Relaxed surfaces of Cr8Se13 (C2/m)

Miller indices refer to the conventional cell with roughly a = 29.8 Å, b = 3.6 Å, c = 16.9 Å, beta = 104.0°. A slab's termination, or an adsorbate's site, needn't be the most stable one. Unless it was free, the lattice is the bulk crystal's, which may come from another functional.

A (100) slab (16 Cr and 26 Se atoms, net moment 44 μB), relaxed in RPBE:
42
Lattice="3.6488 0 0 0 17.2262 0 0 0 29.1429" pbc="T T F"
Se 0 8.138 7.552
Se 1.824 4.976 7.963
Se 0 1.838 8.636
Cr 1.824 7.267 8.825
Se 1.824 15.974 9.002
Cr 0 4.143 9.521
Se 0 12.844 9.755
Cr 1.824 0.952 10.163
Se 1.824 9.569 10.448
Cr 0 15.252 10.508
Se 0 6.526 10.821
Se 1.824 3.449 11.179
Cr 1.824 11.989 11.296
Se 0 0.238 11.826
Cr 0 8.906 12.064
Se 1.824 14.391 12.316
Cr 1.824 5.689 12.485
Se 0 11.198 12.915
Se 1.824 7.991 13.58
Cr 0 15.631 13.658
Se 0 4.879 14.172
Se 1.824 17.016 14.971
Cr 1.824 6.264 15.485
Se 0 13.904 15.563
Se 1.824 10.697 16.227
Cr 0 16.206 16.657
Se 0 7.504 16.827
Cr 1.824 12.989 17.079
Se 1.824 4.43 17.317
Cr 0 9.906 17.847
Se 0 1.22 17.964
Se 1.824 15.369 18.322
Cr 1.824 6.643 18.635
Se 0 12.326 18.695
Cr 0 3.717 18.98
Se 1.824 9.051 19.388
Cr 1.824 0.526 19.622
Se 0 5.921 20.141
Cr 0 14.628 20.318
Se 1.824 2.831 20.507
Se 0 16.919 21.18
Se 1.824 13.757 21.591

A (100) slab with H added as an adsorbate (32 Cr, 1 H and 52 Se atoms, net moment 89.1 μB), relaxed in RPBE with the first 42 atoms held:
85
Lattice="7.2976 0 0 0 17.2262 0 0 0 29.1429" pbc="T T F"
Se 0 8.138 6.302
Se 3.649 8.138 6.302
Se 1.824 4.976 6.713
Se 5.473 4.976 6.713
Se 0 1.838 7.386
Se 3.649 1.838 7.386
Cr 1.824 7.267 7.575
Cr 5.473 7.267 7.575
Se 1.824 15.974 7.752
Se 5.473 15.974 7.752
Cr 0 4.143 8.271
Cr 3.649 4.143 8.271
Se 0 12.844 8.505
Se 3.649 12.844 8.505
Cr 1.824 0.952 8.913
Cr 5.473 0.952 8.913
Se 1.824 9.569 9.198
Se 5.473 9.569 9.198
Cr 0 15.252 9.258
Cr 3.649 15.252 9.258
Se 0 6.526 9.571
Se 3.649 6.526 9.571
Se 1.824 3.449 9.929
Se 5.473 3.449 9.929
Cr 1.824 11.989 10.046
Cr 5.473 11.989 10.046
Se 0 0.238 10.576
Se 3.649 0.238 10.576
Cr 0 8.906 10.814
Cr 3.649 8.906 10.814
Se 1.824 14.391 11.066
Se 5.473 14.391 11.066
Cr 1.824 5.689 11.235
Cr 5.473 5.689 11.235
Se 0 11.198 11.665
Se 3.649 11.198 11.665
Se 1.824 7.991 12.33
Se 5.473 7.991 12.33
Cr 0 15.631 12.408
Cr 3.649 15.631 12.408
Se 0 4.879 12.922
Se 3.649 4.879 12.922
Se 1.824 17.025 13.729
Se 5.473 17.021 13.732
Cr 1.825 6.262 14.235
Cr 5.473 6.262 14.237
Se 3.651 13.906 14.315
Se 7.295 13.907 14.315
Se 1.824 10.698 14.978
Se 5.473 10.699 14.983
Cr 0.016 16.218 15.397
Cr 3.632 16.217 15.397
Se 0 7.499 15.582
Se 3.648 7.5 15.583
Cr 1.824 12.996 15.821
Cr 5.473 12.992 15.834
Se 1.824 4.425 16.069
Se 5.473 4.43 16.074
Cr 0 9.894 16.591
Cr 3.649 9.894 16.592
Se 3.651 1.218 16.726
Se 7.294 1.218 16.726
Se 1.824 15.373 17.064
Se 5.473 15.361 17.103
Cr 1.824 6.638 17.389
Cr 5.473 6.64 17.39
Se 0.004 12.328 17.453
Se 3.644 12.328 17.453
Cr 0.002 3.714 17.737
Cr 3.646 3.713 17.737
Se 1.824 9.045 18.146
Se 5.473 9.05 18.14
Cr 1.824 0.514 18.376
Cr 5.473 0.538 18.393
Se 0 5.918 18.897
Se 3.648 5.918 18.896
Cr 3.733 14.582 18.986
Cr 7.212 14.582 18.986
Se 1.824 2.82 19.265
Se 5.473 2.834 19.273
Se 3.649 16.873 19.92
Se 7.296 16.873 19.92
H 1.824 12.442 20.196
Se 5.473 13.683 20.334
Se 1.824 13.891 20.536

A (100) slab with OH added as an adsorbate (32 Cr, 1 H, 1 O and 52 Se atoms, net moment 89.1 μB), relaxed in RPBE with the first 42 atoms held:
86
Lattice="7.2976 0 0 0 17.2262 0 0 0 29.1429" pbc="T T F"
Se 0 8.138 6.302
Se 3.649 8.138 6.302
Se 1.824 4.976 6.713
Se 5.473 4.976 6.713
Se 0 1.838 7.386
Se 3.649 1.838 7.386
Cr 1.824 7.267 7.575
Cr 5.473 7.267 7.575
Se 1.824 15.974 7.752
Se 5.473 15.974 7.752
Cr 0 4.143 8.271
Cr 3.649 4.143 8.271
Se 0 12.844 8.505
Se 3.649 12.844 8.505
Cr 1.824 0.952 8.913
Cr 5.473 0.952 8.913
Se 1.824 9.569 9.198
Se 5.473 9.569 9.198
Cr 0 15.252 9.258
Cr 3.649 15.252 9.258
Se 0 6.526 9.571
Se 3.649 6.526 9.571
Se 1.824 3.449 9.929
Se 5.473 3.449 9.929
Cr 1.824 11.989 10.046
Cr 5.473 11.989 10.046
Se 0 0.238 10.576
Se 3.649 0.238 10.576
Cr 0 8.906 10.814
Cr 3.649 8.906 10.814
Se 1.824 14.391 11.066
Se 5.473 14.391 11.066
Cr 1.824 5.689 11.235
Cr 5.473 5.689 11.235
Se 0 11.198 11.665
Se 3.649 11.198 11.665
Se 1.824 7.991 12.33
Se 5.473 7.991 12.33
Cr 0 15.631 12.408
Cr 3.649 15.631 12.408
Se 0 4.879 12.922
Se 3.649 4.879 12.922
Se 1.824 17.028 13.724
Se 5.473 17.023 13.727
Cr 1.825 6.264 14.237
Cr 5.473 6.263 14.238
Se 3.65 13.905 14.313
Se 7.296 13.905 14.314
Se 1.825 10.696 14.99
Se 5.473 10.701 14.993
Cr 0.016 16.218 15.392
Cr 3.633 16.218 15.392
Se 0 7.502 15.587
Se 3.649 7.502 15.587
Cr 1.825 12.997 15.825
Cr 5.473 12.996 15.837
Se 1.825 4.423 16.068
Se 5.474 4.43 16.076
Cr 3.652 9.894 16.605
Cr 7.295 9.894 16.605
Se 3.656 1.22 16.725
Se 7.293 1.219 16.725
Se 1.825 15.375 17.06
Se 5.47 15.373 17.079
Cr 1.825 6.637 17.39
Cr 5.474 6.641 17.393
Se 0.006 12.335 17.459
Se 3.643 12.335 17.459
Cr 0.005 3.715 17.738
Cr 3.646 3.716 17.738
Se 1.825 9.04 18.148
Se 5.473 9.049 18.152
Cr 1.827 0.521 18.364
Cr 5.474 0.531 18.385
Se 0.001 5.918 18.899
Se 3.649 5.918 18.899
Cr 3.732 14.578 18.971
Cr 7.219 14.576 18.972
Se 1.825 2.821 19.265
Se 5.474 2.828 19.271
Se 0.012 16.863 19.92
Se 3.64 16.864 19.921
Se 5.475 13.678 20.319
O 1.847 12.159 20.534
Se 1.828 14.022 20.538
H 1.746 11.914 21.473

A (100) slab with OH added as an adsorbate (32 Cr, 1 H, 1 O and 52 Se atoms, net moment 89.1 μB), relaxed in RPBE with the first 42 atoms held:
86
Lattice="7.2976 0 0 0 17.2262 0 0 0 29.1429" pbc="T T F"
Se 0 8.138 6.302
Se 3.649 8.138 6.302
Se 1.824 4.976 6.713
Se 5.473 4.976 6.713
Se 0 1.838 7.386
Se 3.649 1.838 7.386
Cr 1.824 7.267 7.575
Cr 5.473 7.267 7.575
Se 1.824 15.974 7.752
Se 5.473 15.974 7.752
Cr 0 4.143 8.271
Cr 3.649 4.143 8.271
Se 0 12.844 8.505
Se 3.649 12.844 8.505
Cr 1.824 0.952 8.913
Cr 5.473 0.952 8.913
Se 1.824 9.569 9.198
Se 5.473 9.569 9.198
Cr 0 15.252 9.258
Cr 3.649 15.252 9.258
Se 0 6.526 9.571
Se 3.649 6.526 9.571
Se 1.824 3.449 9.929
Se 5.473 3.449 9.929
Cr 1.824 11.989 10.046
Cr 5.473 11.989 10.046
Se 0 0.238 10.576
Se 3.649 0.238 10.576
Cr 0 8.906 10.814
Cr 3.649 8.906 10.814
Se 1.824 14.391 11.066
Se 5.473 14.391 11.066
Cr 1.824 5.689 11.235
Cr 5.473 5.689 11.235
Se 0 11.198 11.665
Se 3.649 11.198 11.665
Se 1.824 7.991 12.33
Se 5.473 7.991 12.33
Cr 0 15.631 12.408
Cr 3.649 15.631 12.408
Se 0 4.879 12.922
Se 3.649 4.879 12.922
Se 1.824 17.031 13.722
Se 5.473 17.025 13.726
Cr 1.824 6.263 14.237
Cr 5.473 6.263 14.239
Se 3.654 13.908 14.319
Se 7.293 13.908 14.319
Se 1.824 10.699 14.981
Se 5.473 10.707 15.009
Cr 0.016 16.225 15.394
Cr 3.632 16.225 15.394
Se 0.002 7.499 15.588
Se 3.647 7.499 15.588
Cr 1.824 13.001 15.818
Cr 5.473 13.008 15.851
Se 1.824 4.424 16.073
Se 5.473 4.43 16.078
Cr 0.01 9.887 16.601
Cr 3.638 9.887 16.601
Se 3.657 1.222 16.734
Se 7.29 1.222 16.734
Se 1.824 15.376 17.06
Se 5.473 15.386 17.075
Cr 1.824 6.636 17.396
Cr 5.473 6.64 17.396
Se 0.016 12.333 17.466
Se 3.633 12.333 17.466
Cr 0.003 3.719 17.744
Cr 3.646 3.719 17.744
Se 5.473 9.049 18.143
Se 1.824 9.039 18.162
Cr 1.824 0.517 18.371
Cr 5.473 0.542 18.402
Se 0 5.921 18.904
Se 3.649 5.921 18.904
Cr 3.737 14.584 18.972
Cr 7.21 14.584 18.972
Se 1.824 2.821 19.269
Se 5.473 2.838 19.28
Se 0.009 16.864 19.923
Se 3.64 16.864 19.923
Se 1.824 13.62 20.32
Se 5.473 13.721 20.341
H 1.824 15.427 21.774
O 1.824 14.464 21.951

A (100) slab (32 Cr and 52 Se atoms, net moment 88.1 μB), relaxed in RPBE with the first 42 atoms held:
84
Lattice="7.2976 0 0 0 17.2262 0 0 0 29.1429" pbc="T T F"
Se 0 8.138 6.302
Se 3.649 8.138 6.302
Se 1.824 4.976 6.713
Se 5.473 4.976 6.713
Se 0 1.838 7.386
Se 3.649 1.838 7.386
Cr 1.824 7.267 7.575
Cr 5.473 7.267 7.575
Se 1.824 15.974 7.752
Se 5.473 15.974 7.752
Cr 0 4.143 8.271
Cr 3.649 4.143 8.271
Se 0 12.844 8.505
Se 3.649 12.844 8.505
Cr 1.824 0.952 8.913
Cr 5.473 0.952 8.913
Se 1.824 9.569 9.198
Se 5.473 9.569 9.198
Cr 0 15.252 9.258
Cr 3.649 15.252 9.258
Se 0 6.526 9.571
Se 3.649 6.526 9.571
Se 1.824 3.449 9.929
Se 5.473 3.449 9.929
Cr 1.824 11.989 10.046
Cr 5.473 11.989 10.046
Se 0 0.238 10.576
Se 3.649 0.238 10.576
Cr 0 8.906 10.814
Cr 3.649 8.906 10.814
Se 1.824 14.391 11.066
Se 5.473 14.391 11.066
Cr 1.824 5.689 11.235
Cr 5.473 5.689 11.235
Se 0 11.198 11.665
Se 3.649 11.198 11.665
Se 1.824 7.991 12.33
Se 5.473 7.991 12.33
Cr 0 15.631 12.408
Cr 3.649 15.631 12.408
Se 0 4.879 12.922
Se 3.649 4.879 12.922
Se 1.824 17.016 13.722
Se 5.473 17.016 13.721
Cr 1.824 6.264 14.234
Cr 5.473 6.264 14.235
Se 3.65 13.904 14.313
Se 7.297 13.904 14.313
Se 1.824 10.699 14.972
Se 5.473 10.694 14.986
Cr 0 16.205 15.408
Cr 3.649 16.205 15.408
Se 0.002 7.502 15.578
Se 3.647 7.502 15.578
Cr 1.824 12.991 15.827
Cr 5.473 12.989 15.831
Se 1.824 4.427 16.065
Se 5.473 4.43 16.068
Cr 0.01 9.903 16.597
Cr 3.638 9.903 16.597
Se 0.001 1.221 16.715
Se 3.648 1.221 16.715
Se 1.824 15.369 17.07
Se 5.473 15.368 17.075
Cr 1.824 6.638 17.386
Cr 5.473 6.643 17.386
Se 0.001 12.325 17.445
Se 3.647 12.325 17.445
Cr 0.001 3.716 17.731
Cr 3.647 3.716 17.731
Se 1.824 9.046 18.146
Se 5.473 9.052 18.131
Cr 1.824 0.525 18.373
Cr 5.473 0.527 18.372
Se -0.001 5.92 18.892
Se 3.649 5.92 18.892
Cr 0 14.627 19.067
Cr 3.649 14.627 19.067
Se 1.824 2.83 19.259
Se 5.473 2.831 19.257
Se 0 16.919 19.931
Se 3.649 16.919 19.931
Se 1.824 13.755 20.34
Se 5.473 13.757 20.341
